Relaxed point defects in PrPtSi (I41md)

Each is one defect in a periodic cell, named by the atoms that it adds and removes. Nearby atoms may have rearranged, and its site needn't be the most stable one. Unless it was free, the lattice is the bulk crystal's, which may come from another functional.

One interstitial H atom (HPr4Pt4Si4), relaxed in r2SCAN with the lattice free:
13
Lattice="4.2604 4.2441 0.0003 2.1288 -2.1211 -7.2129 -6.3862 -2.127 -7.2111" pbc="T T T"
Si -2.122 -2.127 -13.422
H -2.126 -1.783 -9.802
Si -2.126 -0.097 -9.83
Si 2.13 -0.041 -9.815
Pt 0.01 0.008 -8.643
Pr -2.122 -2.128 -7.385
Si 0.006 0.011 -6.219
Pt 4.274 2.141 -5.067
Pt -0.013 2.11 -5.036
Pr -2.139 -0.038 -3.773
Pr 2.143 -0.021 -3.772
Pt 2.122 2.12 -1.425
Pr 0.001 -0.017 -0.176
